Relaxed structures from a DFT study of an O vacancy near the interface of amorphous SiO2 on amorphous InGaZnO4 (model 2)

They can include metastable forms and reference structures, such as a clean host or a free molecule. Learned potentials proposed many of the starting structures, and made any amorphous part.

A periodic cell (Ga20In20O149Si35Zn20, charge +2), relaxed in r2SCAN:
244
Lattice="11 0 0 0 11 0 0 0 26.7144" pbc="T T T"
O 4.746 3.106 0.028
In 10.969 9.098 0.037
In 8.368 5.779 0.086
O 1.315 6.986 0.058
O 3.512 9.132 0.076
Zn 8.981 1.147 0.239
O 6.988 1.442 0.224
Zn 10.682 3.444 0.581
O 7.221 3.962 0.604
O 6.675 6.913 0.695
O 6.818 9.475 0.889
Zn 5.879 0.129 0.976
O 9.733 10.559 1.016
Ga 2.523 10.558 1.076
Zn 2.776 7.681 1.233
O 9.789 7.797 1.236
Zn 2.308 2.608 1.683
Zn 0.013 6.334 1.67
O 3.969 6.302 1.732
O 4.205 0.053 1.79
O 9.54 2.405 1.819
O 1.472 9.168 1.79
O 0.968 4.167 1.946
O 1.589 0.885 2.118
O 9.156 5.361 2.092
In 8.53 9.213 2.239
Zn 10.543 0.746 2.462
In 7.944 3.494 2.634
In 5.777 6.672 2.574
O 3.395 3.342 3.049
O 1.342 6.789 3.024
In 2.828 5.326 3.206
O 6.637 2.057 3.405
O 7.511 7.673 3.414
Ga 4.548 10.222 3.442
O 6.833 5.132 3.64
Ga 1.564 8.546 3.621
O 8.948 10.822 3.561
O 3.497 8.723 3.688
O 6.359 10.195 3.693
In 0.126 3.636 3.781
Ga 8.659 6.086 3.804
Zn 4.803 2.38 3.881
Zn 1.927 0.791 4.161
O 0.215 1.671 4.287
O 3.849 0.621 4.444
Ga 7.377 0.657 4.401
O 9.254 4.149 4.449
O 4.443 6.247 4.454
O 0.918 10.007 4.596
O 9.847 6.94 4.865
O 1.588 4.665 5.098
Zn 6.911 8.688 5.064
Zn 10.095 0.134 5.152
Ga 5.811 5.194 5.284
Ga 3.716 7.724 5.458
O 4.704 3.599 5.568
O 1.805 7.798 5.592
O 8.637 1.403 5.675
O 5.025 9.037 5.902
Ga 2.863 3.642 6.042
O 6.2 0.855 6.134
O 8.273 9.59 6.105
In 0.252 6.35 6.202
O 6.634 6.764 6.173
O 2.486 1.838 6.326
O 7.096 4.271 6.381
Ga 1.103 9.487 6.447
In 4.301 0.064 6.453
In 9.094 3.299 6.45
Zn 6.18 2.645 6.831
O 0.018 10.997 6.905
O 3.99 6.79 7.12
Zn 7.871 0.393 7.272
Ga 0.935 1.511 7.337
O 2.699 9.959 7.282
O 10.94 3.055 7.449
O 9.502 5.281 7.419
Ga 7.677 5.801 7.389
Zn 5.584 7.873 7.483
O 10.876 8.349 7.48
Ga 9.042 8.79 7.526
O 3.054 4.144 7.803
O 7.796 2.336 8.144
O 1.122 6.136 8.211
Ga 2.989 5.945 8.346
O 8.102 7.43 8.419
O 4.575 0.807 8.539
Zn 3.38 2.419 8.621
O 8.437 10.142 8.726
Zn 0.031 4.551 8.786
O 1.763 1.396 9.008
O 5.415 8.937 9.012
O 6.996 5.206 9.132
In 3.496 9.837 9.189
Ga 0.657 7.881 9.255
O 2.59 7.856 9.632
Ga 8.533 2.748 9.777
O 9.964 1.599 9.934
Ga 8.686 6.186 9.863
Zn 9.94 10.64 9.892
O 3.9 5.621 10.028
O 0.612 9.663 9.998
In 7.145 9.001 10.149
O 4.499 3.121 10.196
Ga 5.576 4.688 10.155
O 10.273 7.164 10.212
Ga 0.689 2.121 10.296
O 9.372 4.415 10.333
O 1.2 3.912 10.393
In 5.291 1.214 10.537
O 7.355 2.121 11.088
O 3.554 10.828 11.072
Ga 2.838 4.314 11.185
O 7.817 7.199 11.182
Ga 3.477 7.256 11.228
O 8.847 9.824 11.407
O 6.184 10.526 11.37
O 0.884 1.241 11.849
O 5.171 7.848 11.793
In 1.535 10.27 11.785
O 6.006 4.793 11.931
Zn 10.122 4.689 12.262
O 2.696 5.908 12.273
In 9.613 8.027 12.268
In 7.781 0.401 12.408
O 2.683 8.568 12.424
O 3.074 3.371 12.731
In 4.527 9.676 12.67
Zn 6.997 3.374 12.781
O 10.72 6.384 12.845
In 6.556 6.579 12.796
Zn 1.359 7.203 13.312
O 0.228 9.199 13.29
O 6.22 1.737 13.377
In 1.501 2.164 13.589
O 8.427 4.377 13.623
O 10.629 3.222 13.656
O 1.961 0.06 13.908
O 8.161 7.43 13.851
In 3.318 5.008 14.157
O 8.361 10.797 14.19
O 5.333 10.492 14.294
O 5.169 6.228 14.406
Si 0.868 10.055 14.567
Si 5.519 1.032 14.684
Si 9.47 3.706 14.729
O 4.061 1.707 14.98
O 2.161 6.567 15.053
O 2.111 3.427 15.162
O 10.754 10.96 15.285
O 8.667 2.554 15.544
Si 8.147 7.713 15.463
Si 9.217 10.469 15.484
O 4.013 8.319 15.574
O 1.482 9.027 15.632
Si 5.233 7.272 15.695
O 6.596 8.106 15.741
O 9.213 8.873 15.772
O 10.131 4.678 15.866
O 6.369 1.351 16.022
Si 3.312 2.715 15.981
Si 2.51 7.855 16.006
O 4.323 4.004 16.18
O 8.463 6.489 16.454
Si 7.855 1.611 16.606
O 8.638 0.219 16.779
O 5.016 6.38 17.016
Si 9.562 5.519 17.147
O 2.745 1.992 17.261
Si 4.917 4.844 17.463
O 2.484 7.617 17.585
O 6.36 4.317 17.832
O 10.625 6.351 18.05
O 7.771 2.199 18.097
O 8.884 4.551 18.239
O 0.585 0.817 18.302
Si 1.878 1.788 18.597
Si 7.597 3.693 18.657
O 3.881 4.632 18.663
O 1.343 3.191 19.181
Si 2.611 7.91 19.172
O 9.87 9.767 19.248
Si 10.813 0.072 19.53
O 3.07 9.419 19.508
O 2.919 1.073 19.607
Si 10.886 6.592 19.657
O 1.181 7.541 19.807
O 3.701 6.948 19.854
Si 3.853 5.373 20.118
O 7.35 3.715 20.239
O 9.889 1.147 20.336
O 0.113 5.16 20.404
O 9.71 7.43 20.409
Si 2.609 10.693 20.399
O 1.008 10.612 20.539
Si 1.229 3.994 20.586
Si 9.303 8.987 20.595
O 5.253 5.196 20.845
O 2.638 4.715 20.939
O 7.713 9.039 20.96
Si 6.483 4.363 21.442
O 0.963 2.892 21.749
Si 9.384 0.593 21.783
O 9.851 9.99 21.815
O 3.272 10.805 21.847
O 7.764 0.531 21.893
Si 7.229 10.004 22.199
O 5.861 3.157 22.318
O 7.358 5.397 22.285
O 5.635 9.868 22.27
O 10.031 1.532 22.927
Si 4.397 10.621 22.969
Si 0.457 2.276 23.148
O 9.644 4.983 23.427
O 8.811 7.383 23.352
Si 8.271 5.856 23.525
O 4.96 1.009 23.584
Si 5.337 2.567 23.699
O 7.834 9.717 23.689
O 1.368 1.213 24.004
O 3.96 3.292 24.233
O 0.489 3.47 24.237
O 3.751 9.772 24.181
O 0.955 5.995 24.377
Si 8.865 8.654 24.352
Si 10.789 4.879 24.526
O 6.478 2.842 24.832
O 10.307 9.16 24.814
O 7.56 5.62 24.93
O 3.213 7.276 24.94
Si 3.976 8.661 25.315
O 5.573 8.401 25.417
Si 2.071 6.284 25.505
Si 1.163 1.247 25.621
Si 3.468 3.444 25.754
O 8.156 8.178 25.766
O 2.766 4.872 25.995
O 10.234 4.902 26.085
O 10.74 1.801 26.172
O 1.474 10.787 26.246
O 2.355 2.303 26.272
Si 6.367 2.899 26.447
Si 6.731 8.269 26.507

A periodic cell (Ga20In20O149Si35Zn20, charge +2), relaxed in r2SCAN:
244
Lattice="11 0 0 0 11 0 0 0 26.7144" pbc="T T T"
O 4.761 3.182 0.009
In 10.988 9.033 0.04
In 8.416 5.811 0.088
O 3.519 9.082 0.105
Zn 9.039 1.167 0.235
O 7.005 1.478 0.219
Zn 10.749 3.523 0.598
O 7.247 3.98 0.589
O 6.683 6.909 0.714
Zn 5.879 0.15 0.909
O 6.794 9.478 0.892
O 9.739 10.547 1.003
Ga 2.546 10.52 1.076
Zn 2.692 7.59 1.216
O 9.729 7.81 1.287
Zn 2.366 2.545 1.69
O 3.948 6.246 1.707
O 4.232 0.051 1.784
O 9.606 2.425 1.85
O 1.466 9.172 1.819
O 1.051 4.09 2.011
O 9.106 5.337 2.117
O 1.625 0.845 2.159
In 8.478 9.232 2.247
Zn 10.723 6.566 2.325
Zn 10.587 0.703 2.44
In 7.923 3.44 2.588
In 5.734 6.639 2.564
O 1.467 6.834 2.994
O 3.461 3.28 3.057
In 2.806 5.233 3.155
O 6.659 2.01 3.429
O 7.47 7.623 3.446
Ga 4.588 10.229 3.432
O 6.771 5.066 3.644
Ga 1.654 8.591 3.634
O 8.981 10.797 3.566
In 0.055 3.568 3.748
O 3.563 8.719 3.707
O 6.393 10.16 3.726
Ga 8.517 5.992 3.845
Zn 4.836 2.338 3.931
Zn 1.957 0.802 4.201
O 0.217 1.63 4.324
Ga 7.415 0.617 4.41
O 9.178 4.068 4.438
O 4.417 6.197 4.445
O 3.883 0.586 4.484
O 10.056 6.756 4.498
O 0.966 10.001 4.648
O 1.556 4.62 5.099
Zn 6.888 8.65 5.088
Zn 10.134 0.089 5.164
Ga 5.762 5.147 5.303
Ga 3.734 7.67 5.458
O 4.676 3.554 5.618
O 1.829 7.777 5.607
O 8.648 1.32 5.703
O 5.029 8.983 5.954
Ga 2.826 3.602 6.062
In 0.271 6.316 6.127
O 8.309 9.494 6.094
O 6.202 0.81 6.186
O 6.644 6.714 6.164
O 2.461 1.792 6.34
In 9.072 3.242 6.423
O 7.07 4.224 6.388
In 4.313 0.012 6.5
Ga 1.129 9.461 6.488
Zn 6.165 2.602 6.872
O 0.019 10.953 6.961
O 4.012 6.686 7.104
O 9.525 5.294 7.233
Zn 7.868 0.341 7.295
O 2.711 9.936 7.346
Ga 0.924 1.481 7.372
Ga 7.679 5.746 7.381
O 10.895 3.003 7.473
Zn 5.575 7.798 7.505
O 10.883 8.293 7.468
Ga 9.049 8.738 7.548
O 3.002 4.073 7.84
O 7.816 2.305 8.126
O 1.125 6.094 8.202
Ga 2.988 5.892 8.348
O 8.121 7.357 8.426
Zn 3.42 2.352 8.64
O 4.584 0.763 8.653
Zn 10.995 4.542 8.703
O 8.432 10.088 8.729
O 5.417 8.839 9.047
O 1.742 1.434 9.053
O 7.007 5.134 9.125
Ga 0.693 7.841 9.258
In 3.546 9.823 9.251
O 2.615 7.824 9.643
Ga 8.547 2.733 9.746
Zn 9.987 10.574 9.832
Ga 8.699 6.156 9.872
O 9.939 1.538 9.979
O 3.908 5.602 10.014
O 0.659 9.63 10.003
Ga 5.567 4.674 10.147
O 9.45 4.397 10.171
O 10.305 7.117 10.209
In 7.132 8.936 10.185
Ga 0.652 2.1 10.345
O 4.412 3.121 10.278
O 1.123 3.919 10.586
In 5.196 1.244 10.837
O 7.396 2.142 11.095
Ga 2.902 4.24 11.23
O 7.835 7.127 11.2
Ga 3.515 7.209 11.237
O 3.567 10.779 11.168
O 8.9 9.734 11.362
O 6.222 10.483 11.386
O 5.215 7.78 11.833
In 1.546 10.244 11.825
O 0.843 1.208 11.892
O 5.953 4.744 11.917
Zn 10.679 4.677 11.948
In 7.913 0.387 12.222
O 2.731 5.856 12.277
In 9.636 7.955 12.271
O 2.7 8.523 12.439
In 4.578 9.579 12.74
O 3.005 3.328 12.813
Zn 6.958 3.32 12.796
O 10.793 6.347 12.819
In 6.624 6.441 12.849
O 5.851 1.76 13.092
Zn 1.396 7.215 13.323
O 0.207 9.188 13.298
O 10.563 3.38 13.532
In 1.393 2.155 13.645
O 8.181 4.455 13.707
O 1.927 0.047 13.938
O 8.175 7.432 13.852
O 8.343 0.036 14.097
In 3.269 4.983 14.2
O 5.314 10.533 14.321
O 5.125 6.212 14.392
Si 5.411 1.11 14.55
Si 9.413 3.877 14.629
Si 0.817 10.056 14.585
O 3.963 1.7 15.011
O 2.122 6.56 15.083
O 1.999 3.401 15.226
O 10.709 0.01 15.255
Si 8.095 7.784 15.447
Si 9.143 10.592 15.4
O 8.818 2.65 15.527
O 3.946 8.343 15.502
Si 5.165 7.29 15.646
O 6.405 1.634 15.713
O 10.076 4.88 15.749
O 6.524 8.131 15.665
O 1.397 9.019 15.66
O 9.109 9.002 15.673
Si 3.234 2.713 16.016
Si 2.463 7.869 16.012
O 4.236 4.024 16.183
Si 7.834 1.761 16.468
O 8.428 6.642 16.522
O 8.509 0.315 16.68
O 4.905 6.432 16.98
Si 9.535 5.61 17.108
O 2.743 1.99 17.324
Si 4.846 4.898 17.447
O 2.478 7.666 17.593
O 6.319 4.456 17.8
O 7.646 2.29 17.974
O 10.613 6.383 18.047
O 8.862 4.58 18.147
O 0.561 0.83 18.333
Si 1.849 1.803 18.644
Si 7.548 3.771 18.588
O 3.838 4.668 18.666
O 1.312 3.216 19.195
Si 2.589 7.942 19.185
O 9.828 9.789 19.26
O 3.047 9.45 19.527
Si 10.782 0.083 19.555
O 2.876 1.101 19.677
Si 10.863 6.617 19.656
O 1.155 7.569 19.808
O 3.676 6.977 19.865
Si 3.826 5.402 20.128
O 7.327 3.775 20.177
O 9.862 1.159 20.364
O 0.089 5.185 20.407
O 9.679 7.447 20.407
Si 2.573 10.703 20.44
Si 1.203 4.019 20.601
Si 9.268 9.001 20.608
O 0.972 10.608 20.563
O 5.232 5.224 20.843
O 2.614 4.74 20.951
O 7.681 9.056 20.982
Si 6.477 4.395 21.415
Si 9.37 0.6 21.814
O 0.942 2.907 21.756
O 9.825 9.993 21.832
O 7.751 0.544 21.936
O 3.227 10.785 21.892
Si 7.207 10.018 22.229
O 5.868 3.181 22.292
O 7.354 5.414 22.274
O 5.612 9.9 22.298
O 10.037 1.527 22.955
Si 4.376 10.655 22.999
Si 0.459 2.285 23.163
O 9.633 4.977 23.413
O 8.809 7.387 23.363
Si 8.266 5.858 23.525
O 4.923 1.067 23.564
Si 5.329 2.616 23.68
O 7.81 9.711 23.715
O 1.383 1.232 24.018
O 3.969 3.366 24.224
O 0.494 3.483 24.241
O 0.946 6.012 24.305
O 3.771 9.841 24.253
Si 8.857 8.656 24.367
Si 10.789 4.894 24.507
O 6.481 2.859 24.811
O 3.241 7.3 24.845
O 10.291 9.175 24.83
O 7.569 5.624 24.938
Si 3.982 8.665 25.324
Si 2.057 6.359 25.424
O 5.579 8.393 25.42
Si 1.198 1.272 25.64
Si 3.469 3.52 25.745
O 8.16 8.168 25.788
O 2.733 4.94 25.968
O 10.243 4.916 26.064
O 10.785 1.841 26.208
O 2.388 2.344 26.275
O 1.506 10.811 26.262
Si 6.377 2.934 26.423
Si 6.726 8.257 26.517
O 1.304 7.149 26.625

A periodic cell (Ga20In20O149Si35Zn20, charge +2), relaxed in r2SCAN:
244
Lattice="11 0 0 0 11 0 0 0 26.7144" pbc="T T T"
O 4.755 3.179 0.016
In 10.985 9.025 0.038
In 8.428 5.822 0.104
O 3.514 9.073 0.082
Zn 9.035 1.164 0.234
O 7.008 1.485 0.218
Zn 10.75 3.515 0.593
O 7.24 3.988 0.596
O 6.682 6.911 0.715
Zn 5.879 0.155 0.893
O 6.786 9.479 0.879
O 9.735 10.541 1.003
Ga 2.543 10.513 1.06
Zn 2.691 7.584 1.199
O 9.713 7.8 1.279
Zn 2.354 2.538 1.696
O 3.945 6.242 1.705
O 4.23 0.044 1.759
O 9.602 2.425 1.846
O 1.466 9.162 1.801
O 1.045 4.084 2.007
O 1.624 0.833 2.147
O 9.108 5.332 2.131
In 8.464 9.235 2.242
Zn 10.711 6.569 2.331
Zn 10.586 0.701 2.433
In 7.92 3.439 2.588
In 5.731 6.634 2.563
O 1.457 6.831 2.981
O 3.446 3.277 3.063
In 2.794 5.233 3.147
O 6.657 2.006 3.413
O 7.469 7.618 3.442
Ga 4.588 10.219 3.401
O 6.766 5.062 3.645
Ga 1.657 8.586 3.619
O 8.968 10.797 3.564
In 0.039 3.571 3.743
O 3.564 8.711 3.692
O 6.392 10.156 3.702
Zn 4.837 2.338 3.913
Ga 8.511 5.987 3.858
Zn 1.954 0.805 4.195
O 0.207 1.628 4.294
Ga 7.405 0.62 4.411
O 4.407 6.186 4.45
O 3.885 0.58 4.452
O 9.171 4.076 4.456
O 10.043 6.758 4.517
O 0.963 9.996 4.62
Zn 10.126 0.101 5.145
O 1.541 4.626 5.08
Zn 6.89 8.653 5.073
Ga 5.761 5.139 5.303
Ga 3.73 7.665 5.457
O 4.678 3.543 5.605
O 1.824 7.768 5.593
O 8.653 1.341 5.7
O 5.036 8.975 5.932
Ga 2.82 3.603 6.021
O 6.217 0.806 6.144
In 0.261 6.306 6.138
O 8.291 9.509 6.097
O 6.646 6.709 6.154
O 2.434 1.799 6.284
O 7.061 4.221 6.404
In 4.325 10.994 6.446
In 9.07 3.252 6.451
Ga 1.112 9.454 6.456
Zn 6.154 2.59 6.865
O 0.01 10.949 6.927
O 4.016 6.718 7.121
Zn 7.881 0.347 7.277
Ga 0.913 1.478 7.338
O 9.514 5.29 7.294
O 2.707 9.927 7.289
Ga 7.67 5.752 7.388
O 10.867 8.292 7.447
O 10.899 3.011 7.482
Zn 5.596 7.815 7.498
Ga 9.04 8.751 7.546
O 2.997 4.095 7.793
O 7.792 2.297 8.153
O 1.118 6.108 8.196
Ga 2.983 5.896 8.338
O 8.094 7.381 8.418
O 4.581 0.786 8.524
Zn 3.379 2.386 8.608
O 8.432 10.103 8.732
Zn 0.04 4.528 8.77
O 1.759 1.372 9.001
O 5.419 8.902 9.014
O 7.006 5.165 9.137
Ga 0.659 7.837 9.237
In 3.501 9.802 9.19
O 2.593 7.821 9.627
Ga 8.538 2.718 9.777
Ga 8.678 6.165 9.872
Zn 9.94 10.608 9.894
O 9.962 1.565 9.957
O 3.9 5.585 10.021
O 0.611 9.625 9.981
O 4.5 3.091 10.186
Ga 5.577 4.655 10.158
O 10.266 7.145 10.199
In 7.134 8.977 10.167
Ga 0.69 2.096 10.294
O 9.39 4.394 10.297
O 1.196 3.889 10.404
In 5.291 1.189 10.529
O 7.355 2.105 11.089
O 3.556 10.799 11.064
Ga 2.839 4.287 11.188
Ga 3.483 7.229 11.223
O 7.817 7.175 11.188
O 8.842 9.799 11.41
O 6.182 10.509 11.375
O 0.898 1.215 11.846
O 5.176 7.83 11.792
In 1.534 10.241 11.77
O 6.006 4.772 11.931
Zn 10.148 4.661 12.248
O 2.708 5.882 12.274
In 9.618 8.006 12.268
In 7.781 0.386 12.409
O 2.684 8.542 12.416
O 3.083 3.344 12.732
In 4.52 9.657 12.678
Zn 7.002 3.357 12.784
O 10.732 6.362 12.828
In 6.559 6.557 12.802
Zn 1.369 7.175 13.31
O 0.229 9.183 13.278
O 6.224 1.723 13.383
In 1.51 2.135 13.589
O 8.44 4.364 13.607
O 10.639 3.205 13.653
O 8.168 7.418 13.848
O 1.978 0.029 13.898
In 3.327 4.979 14.162
O 8.374 10.8 14.19
O 5.344 10.475 14.292
O 5.175 6.208 14.406
Si 0.876 10.032 14.556
Si 5.528 1.014 14.691
Si 9.478 3.697 14.723
O 4.068 1.682 14.993
O 2.167 6.539 15.053
O 2.114 3.397 15.162
O 10.77 10.946 15.276
O 8.667 2.553 15.543
Si 8.151 7.707 15.46
Si 9.23 10.465 15.482
O 4.014 8.298 15.565
O 1.479 8.996 15.618
Si 5.239 7.256 15.693
O 6.598 8.097 15.732
O 9.216 8.869 15.766
O 10.134 4.675 15.858
O 6.382 1.331 16.027
Si 3.315 2.693 15.989
Si 2.513 7.831 16.003
O 4.321 3.99 16.178
O 8.465 6.483 16.449
Si 7.865 1.605 16.611
O 8.661 0.219 16.778
O 5.029 6.365 17.013
Si 9.563 5.511 17.143
O 2.749 1.977 17.272
Si 4.913 4.83 17.465
O 2.489 7.607 17.583
O 6.346 4.288 17.847
O 10.622 6.342 18.05
O 7.779 2.19 18.103
O 8.876 4.544 18.227
O 0.582 0.807 18.308
Si 1.874 1.779 18.606
Si 7.598 3.683 18.666
O 3.86 4.636 18.652
O 1.341 3.186 19.18
Si 2.605 7.907 19.172
O 9.859 9.76 19.254
Si 10.808 0.061 19.535
O 3.067 9.416 19.504
O 2.912 1.067 19.622
Si 10.882 6.587 19.658
O 1.171 7.544 19.799
O 3.691 6.945 19.857
Si 3.849 5.37 20.112
O 7.37 3.723 20.25
O 9.89 1.138 20.346
O 0.118 5.155 20.405
O 9.701 7.421 20.409
Si 2.603 10.681 20.407
O 1.003 10.594 20.541
Si 1.232 3.986 20.589
Si 9.294 8.979 20.603
O 5.264 5.197 20.808
O 2.644 4.704 20.941
O 7.706 9.036 20.973
Si 6.481 4.372 21.441
O 0.968 2.878 21.745
Si 9.392 0.583 21.795
O 9.85 9.977 21.822
O 7.772 0.529 21.907
O 3.258 10.785 21.858
Si 7.226 10.006 22.212
O 5.839 3.168 22.303
O 7.327 5.407 22.31
O 5.631 9.892 22.28
O 10.049 1.513 22.937
Si 4.389 10.638 22.982
Si 0.47 2.27 23.153
O 9.622 4.966 23.415
O 8.807 7.379 23.366
Si 8.261 5.852 23.542
O 4.93 1.042 23.577
Si 5.316 2.597 23.694
O 7.823 9.711 23.701
O 1.39 1.222 24.017
O 3.952 3.34 24.232
O 0.491 3.472 24.226
O 3.768 9.809 24.217
O 0.942 5.998 24.296
Si 8.86 8.652 24.364
Si 10.784 4.881 24.502
O 6.471 2.862 24.816
O 3.242 7.278 24.836
O 10.296 9.166 24.826
O 7.575 5.626 24.961
Si 3.98 8.647 25.305
Si 2.05 6.346 25.416
O 5.578 8.381 25.407
Si 1.193 1.263 25.636
Si 3.46 3.509 25.754
O 8.157 8.176 25.785
O 2.723 4.928 25.969
O 10.244 4.907 26.06
O 10.78 1.833 26.201
O 2.38 2.333 26.281
O 1.497 10.8 26.252
Si 6.373 2.941 26.429
Si 6.721 8.254 26.51
O 1.299 7.141 26.615

A periodic cell (Ga20In20O149Si35Zn20, charge +2), relaxed in r2SCAN:
244
Lattice="11 0 0 0 11 0 0 0 26.7144" pbc="T T T"
O 4.734 3.083 0.019
In 10.962 9.09 0.042
In 8.34 5.731 0.061
O 1.306 6.97 0.063
O 3.512 9.117 0.094
Zn 8.969 1.131 0.233
O 6.97 1.409 0.222
Zn 10.672 3.428 0.579
O 7.209 3.928 0.598
O 6.671 6.883 0.692
O 6.815 9.447 0.897
Zn 5.866 0.094 0.984
O 9.722 10.55 1.015
Ga 2.518 10.544 1.081
Zn 2.761 7.664 1.245
O 9.803 7.8 1.263
Zn 2.304 2.596 1.671
Zn 0.003 6.319 1.673
O 3.965 6.288 1.732
O 4.195 0.042 1.809
O 9.526 2.387 1.814
O 1.466 9.16 1.802
O 0.959 4.151 1.943
O 1.577 0.877 2.115
O 9.139 5.347 2.07
In 8.531 9.197 2.246
Zn 10.527 0.735 2.461
In 7.933 3.476 2.632
In 5.771 6.662 2.571
O 3.39 3.325 3.041
O 1.348 6.773 3.022
In 2.83 5.308 3.21
O 6.625 2.046 3.421
O 7.498 7.662 3.417
Ga 4.533 10.213 3.465
O 6.826 5.118 3.635
Ga 1.548 8.529 3.63
O 8.943 10.805 3.565
O 3.482 8.713 3.702
O 6.345 10.181 3.709
In 0.131 3.62 3.782
Ga 8.653 6.076 3.783
Zn 4.786 2.364 3.892
Zn 1.913 0.762 4.144
O 0.214 1.657 4.302
Ga 7.369 0.638 4.401
O 9.248 4.127 4.426
O 3.826 0.609 4.467
O 4.437 6.238 4.453
O 0.906 9.992 4.612
O 9.87 6.929 4.81
O 1.587 4.644 5.108
Zn 6.897 8.672 5.074
Zn 10.092 0.114 5.161
Ga 5.801 5.182 5.279
Ga 3.705 7.71 5.461
O 4.687 3.591 5.577
O 1.793 7.787 5.603
O 8.622 1.371 5.673
O 5.006 9.027 5.92
Ga 2.855 3.633 6.075
O 8.267 9.562 6.115
O 6.177 0.836 6.157
In 0.236 6.342 6.193
O 6.623 6.75 6.176
O 2.508 1.824 6.399
In 9.083 3.275 6.42
O 7.088 4.255 6.366
In 4.277 0.061 6.487
Ga 1.1 9.475 6.467
Zn 6.176 2.632 6.827
O 0.016 10.986 6.924
O 3.972 6.761 7.114
Zn 7.852 0.366 7.282
O 9.5 5.272 7.339
O 2.685 9.952 7.324
Ga 0.928 1.497 7.371
O 10.923 3.034 7.442
Ga 7.671 5.777 7.38
Zn 5.564 7.844 7.485
O 10.869 8.333 7.494
Ga 9.031 8.766 7.54
O 3.036 4.128 7.84
O 7.801 2.319 8.114
O 1.103 6.106 8.22
Ga 2.973 5.941 8.361
O 8.107 7.386 8.427
O 4.567 0.779 8.615
Zn 3.389 2.384 8.624
Zn 10.979 4.54 8.737
O 8.419 10.11 8.737
O 5.405 8.87 9.037
O 1.733 1.444 9.059
O 6.987 5.157 9.122
In 3.516 9.813 9.226
Ga 0.661 7.864 9.27
O 2.59 7.828 9.645
Ga 8.52 2.735 9.748
O 9.933 1.565 9.946
Ga 8.682 6.16 9.868
Zn 9.937 10.6 9.89
O 3.895 5.614 10.026
O 0.617 9.645 10.018
Ga 5.557 4.681 10.149
O 9.417 4.397 10.215
O 10.281 7.128 10.218
In 7.127 8.951 10.179
Ga 0.639 2.109 10.347
O 4.414 3.124 10.26
O 1.106 3.929 10.585
In 5.221 1.221 10.681
O 7.346 2.125 11.065
O 3.547 10.794 11.125
Ga 2.884 4.253 11.225
O 7.822 7.142 11.197
Ga 3.505 7.216 11.244
O 8.848 9.77 11.403
O 6.179 10.489 11.373
O 5.202 7.793 11.83
In 1.537 10.252 11.814
O 0.819 1.21 11.892
O 5.95 4.753 11.923
Zn 10.616 4.676 11.977
In 7.801 0.394 12.329
O 2.72 5.864 12.286
In 9.621 7.976 12.273
O 2.693 8.533 12.432
In 4.553 9.609 12.712
O 3.017 3.329 12.797
Zn 6.965 3.34 12.789
O 10.774 6.356 12.821
In 6.613 6.467 12.843
O 6.041 1.71 13.214
Zn 1.383 7.212 13.325
O 0.221 9.181 13.303
O 10.562 3.354 13.546
In 1.403 2.155 13.631
O 8.209 4.457 13.703
O 1.949 0.045 13.922
O 8.173 7.444 13.856
O 8.362 10.933 14.147
In 3.286 4.981 14.193
O 5.318 10.494 14.321
O 5.146 6.21 14.405
Si 5.469 1.057 14.618
Si 9.405 3.838 14.641
Si 0.851 10.047 14.58
O 4.017 1.7 14.994
O 2.135 6.552 15.076
O 2.027 3.384 15.211
O 10.745 10.989 15.268
Si 9.192 10.539 15.442
O 8.763 2.608 15.507
Si 8.117 7.763 15.459
O 3.974 8.32 15.539
Si 5.199 7.276 15.67
O 6.553 8.125 15.699
O 9.164 8.947 15.726
O 1.439 9.016 15.656
O 10.083 4.806 15.783
O 6.4 1.492 15.865
Si 3.264 2.696 15.998
Si 2.484 7.85 16.015
O 4.252 4.017 16.175
Si 7.867 1.697 16.518
O 8.434 6.588 16.503
O 8.598 0.28 16.73
O 4.964 6.402 17.001
Si 9.541 5.575 17.117
O 2.76 1.969 17.301
Si 4.871 4.865 17.448
O 2.483 7.623 17.595
O 6.325 4.362 17.802
O 7.734 2.249 18.021
O 10.624 6.363 18.039
O 8.861 4.582 18.188
O 0.577 0.807 18.315
Si 1.866 1.78 18.621
Si 7.571 3.73 18.609
O 3.853 4.646 18.661
O 1.325 3.188 19.183
Si 2.599 7.911 19.183
O 9.848 9.763 19.248
Si 10.794 0.064 19.537
O 3.054 9.422 19.517
Si 10.873 6.592 19.648
O 2.893 1.075 19.652
O 1.167 7.539 19.812
O 3.688 6.952 19.87
Si 3.833 5.374 20.124
O 7.329 3.729 20.193
O 9.867 1.137 20.342
O 0.093 5.157 20.396
O 9.692 7.424 20.402
Si 2.584 10.682 20.421
Si 1.208 3.993 20.586
Si 9.283 8.979 20.594
O 0.984 10.596 20.552
O 5.232 5.184 20.849
O 2.617 4.715 20.942
O 7.694 9.027 20.965
Si 6.479 4.359 21.419
O 0.941 2.889 21.748
Si 9.366 0.582 21.79
O 9.83 9.978 21.818
O 7.746 0.516 21.908
O 3.244 10.773 21.871
Si 7.214 9.987 22.208
O 5.879 3.151 22.31
O 7.368 5.393 22.252
O 5.62 9.85 22.28
O 10.017 1.521 22.931
Si 4.385 10.608 22.979
Si 0.444 2.265 23.147
O 8.813 7.368 23.35
O 9.641 4.967 23.419
Si 8.267 5.841 23.505
O 4.949 1.006 23.566
Si 5.338 2.561 23.686
O 7.819 9.693 23.697
O 1.356 1.198 23.999
O 3.962 3.29 24.221
O 0.485 3.457 24.238
O 3.753 9.775 24.209
O 0.947 5.985 24.38
Si 8.86 8.635 24.355
Si 10.783 4.866 24.522
O 6.475 2.816 24.828
O 10.297 9.151 24.82
O 7.541 5.596 24.901
O 3.203 7.272 24.946
Si 3.973 8.65 25.33
O 5.568 8.381 25.426
Si 2.064 6.273 25.508
Si 1.155 1.232 25.617
Si 3.462 3.431 25.741
O 8.156 8.147 25.769
O 2.762 4.86 25.989
O 10.22 4.885 26.078
O 10.732 1.785 26.171
O 1.471 10.774 26.247
O 2.347 2.291 26.262
Si 6.353 2.865 26.441
Si 6.731 8.243 26.511
